Relaxed structures: Ta2Ni3

Films of Ta2Ni3 with (100) faces were cut to different thicknesses. Each has the bulk's composition, and bare surfaces. The in-plane lattice was held at the bulk's, and all atoms relaxed.

The (100) surface of Ta2Ni3 (P4/nmm), 4.7 Å film, relaxed in r2SCAN:
15
Lattice="3.1426 0 0 0 13.6137 0 0 0 16.1325" pbc="T T F"
Ta 1.571 0.896 6.595
Ni 1.571 3.475 6.632
Ni 1.571 6.239 6.635
Ta 1.571 8.785 6.6
Ni 1.571 11.345 6.665
Ni 0 2.199 8.066
Ta 0 4.846 8.066
Ni 0 7.503 8.066
Ni 0 10.058 8.066
Ta 0 12.757 8.066
Ta 1.571 0.896 9.538
Ni 1.571 3.475 9.5
Ni 1.571 6.239 9.497
Ta 1.571 8.785 9.533
Ni 1.571 11.345 9.468

The (100) surface of Ta2Ni3 (P4/nmm), 4.7 Å film, relaxed in PBEsol:
15
Lattice="3.1325 0 0 0 13.5471 0 0 0 16.1325" pbc="T T F"
Ta 1.566 0.874 6.589
Ni 1.566 3.458 6.633
Ni 1.566 6.195 6.638
Ta 1.566 8.745 6.6
Ni 1.566 11.312 6.662
Ni 0 2.177 8.066
Ta 0 4.819 8.066
Ni 0 7.469 8.066
Ni 0 10.023 8.066
Ta 0 12.703 8.066
Ta 1.566 0.874 9.543
Ni 1.566 3.458 9.5
Ni 1.566 6.195 9.495
Ta 1.566 8.745 9.532
Ni 1.566 11.312 9.47

The (100) surface of Ta2Ni3 (P4/nmm), 6.3 Å film, relaxed in r2SCAN:
20
Lattice="3.1426 0 0 0 13.6137 0 0 0 17.6988" pbc="T T F"
Ta 1.571 0.841 6.56
Ni 1.571 3.447 6.614
Ni 1.571 6.224 6.618
Ta 1.571 8.795 6.681
Ni 1.571 11.353 6.651
Ta 0 4.828 7.922
Ni 0 2.168 8.011
Ni 0 7.49 8.041
Ta 0 12.707 8.02
Ni 0 10.054 8.061
Ni 1.571 3.56 9.638
Ta 1.571 0.906 9.679
Ni 1.571 6.124 9.658
Ni 1.571 11.446 9.688
Ta 1.571 8.786 9.777
Ni 0 2.261 11.048
Ta 0 4.819 11.017
Ni 0 7.39 11.081
Ni 0 10.167 11.085
Ta 0 12.773 11.139

The (100) surface of Ta2Ni3 (P4/nmm), 6.3 Å film, relaxed in PBEsol:
20
Lattice="3.1325 0 0 0 13.5471 0 0 0 17.6988" pbc="T T F"
Ta 1.566 0.808 6.558
Ni 1.566 3.428 6.625
Ni 1.566 6.181 6.618
Ni 1.566 11.31 6.644
Ta 1.566 8.751 6.669
Ta 0 4.801 7.941
Ni 0 2.153 8.02
Ni 0 7.448 8.039
Ta 0 12.645 8.029
Ni 0 10.009 8.06
Ni 1.566 3.538 9.639
Ta 1.566 0.902 9.67
Ni 1.566 6.099 9.66
Ni 1.566 11.394 9.679
Ta 1.566 8.746 9.758
Ta 0 4.796 11.029
Ni 0 2.237 11.054
Ni 0 7.366 11.081
Ni 0 10.119 11.074
Ta 0 12.739 11.141

The (100) surface of Ta2Ni3 (P4/nmm), 7.8 Å film, relaxed in r2SCAN:
25
Lattice="3.1426 0 0 0 13.6137 0 0 0 19.2651" pbc="T T F"
Ta 1.571 0.844 6.565
Ni 1.571 6.201 6.639
Ta 1.571 8.794 6.575
Ni 1.571 11.36 6.649
Ni 1.571 3.505 6.658
Ni 0 2.18 8
Ta 0 4.849 8.037
Ni 0 7.513 7.994
Ni 0 10.054 8.008
Ta 0 12.729 8.032
Ta 1.571 0.938 9.633
Ni 1.571 3.54 9.633
Ni 1.571 6.199 9.633
Ta 1.571 8.788 9.633
Ni 1.571 11.389 9.633
Ta 0 4.849 11.228
Ta 0 12.729 11.233
Ni 0 2.18 11.265
Ni 0 7.513 11.271
Ni 0 10.054 11.257
Ni 1.571 3.505 12.607
Ni 1.571 6.201 12.626
Ni 1.571 11.36 12.616
Ta 1.571 0.844 12.7
Ta 1.571 8.794 12.69

The (100) surface of Ta2Ni3 (P4/nmm), 7.8 Å film, relaxed in PBEsol:
25
Lattice="3.1325 0 0 0 13.5471 0 0 0 19.2651" pbc="T T F"
Ta 1.566 0.821 6.566
Ni 1.566 6.166 6.639
Ta 1.566 8.754 6.585
Ni 1.566 3.486 6.66
Ni 1.566 11.323 6.652
Ni 0 2.166 8.008
Ta 0 4.823 8.043
Ni 0 7.469 8.007
Ni 0 10.017 8.021
Ta 0 12.674 8.044
Ta 1.566 0.935 9.633
Ni 1.566 3.518 9.633
Ni 1.566 6.164 9.633
Ta 1.566 8.746 9.633
Ni 1.566 11.336 9.633
Ta 0 4.823 11.222
Ni 0 10.017 11.244
Ta 0 12.674 11.221
Ni 0 2.166 11.257
Ni 0 7.469 11.258
Ni 1.566 3.486 12.605
Ni 1.566 6.166 12.626
Ni 1.566 11.323 12.613
Ta 1.566 0.821 12.699
Ta 1.566 8.754 12.68

The (100) surface of Ta2Ni3 (P4/nmm), 9.4 Å film, relaxed in r2SCAN:
30
Lattice="3.1426 0 0 0 13.6137 0 0 0 20.8313" pbc="T T F"
Ta 1.571 0.832 6.572
Ni 1.571 3.466 6.619
Ni 1.571 6.217 6.597
Ta 1.571 8.791 6.623
Ni 1.571 11.343 6.646
Ni 0 2.182 7.999
Ta 0 4.845 7.96
Ni 0 7.5 8.006
Ni 0 10.037 8.037
Ta 0 12.712 8.026
Ta 1.571 0.924 9.644
Ni 1.571 3.544 9.615
Ni 1.571 6.164 9.598
Ni 1.571 11.383 9.622
Ta 1.571 8.771 9.712
Ta 0 4.843 11.119
Ni 0 2.23 11.209
Ni 0 7.449 11.234
Ni 0 10.069 11.217
Ta 0 12.689 11.187
Ta 1.571 0.902 12.806
Ni 1.571 3.577 12.794
Ni 1.571 6.113 12.825
Ni 1.571 11.432 12.832
Ta 1.571 8.768 12.871
Ni 0 2.27 14.185
Ta 0 4.823 14.209
Ni 0 7.396 14.234
Ni 0 10.148 14.212
Ta 0 12.782 14.26

The (100) surface of Ta2Ni3 (P4/nmm), 9.4 Å film, relaxed in PBEsol:
30
Lattice="3.1325 0 0 0 13.5471 0 0 0 20.8313" pbc="T T F"
Ta 1.566 0.811 6.577
Ni 1.566 3.446 6.629
Ni 1.566 6.178 6.608
Ta 1.566 8.747 6.62
Ni 1.566 11.301 6.653
Ni 0 2.165 8.013
Ta 0 4.816 7.979
Ni 0 7.457 8.018
Ni 0 9.993 8.045
Ta 0 12.652 8.041
Ta 1.566 0.917 9.646
Ni 1.566 3.521 9.621
Ni 1.566 6.133 9.601
Ni 1.566 11.328 9.621
Ta 1.566 8.726 9.703
Ta 0 4.821 11.128
Ni 0 2.219 11.21
Ni 0 7.414 11.23
Ni 0 10.026 11.211
Ta 0 12.63 11.185
Ta 1.566 0.895 12.791
Ni 1.566 3.555 12.786
Ni 1.566 6.09 12.813
Ni 1.566 11.382 12.818
Ta 1.566 8.731 12.853
Ni 0 2.246 14.179
Ta 0 4.8 14.211
Ni 0 7.369 14.223
Ni 0 10.101 14.202
Ta 0 12.736 14.254
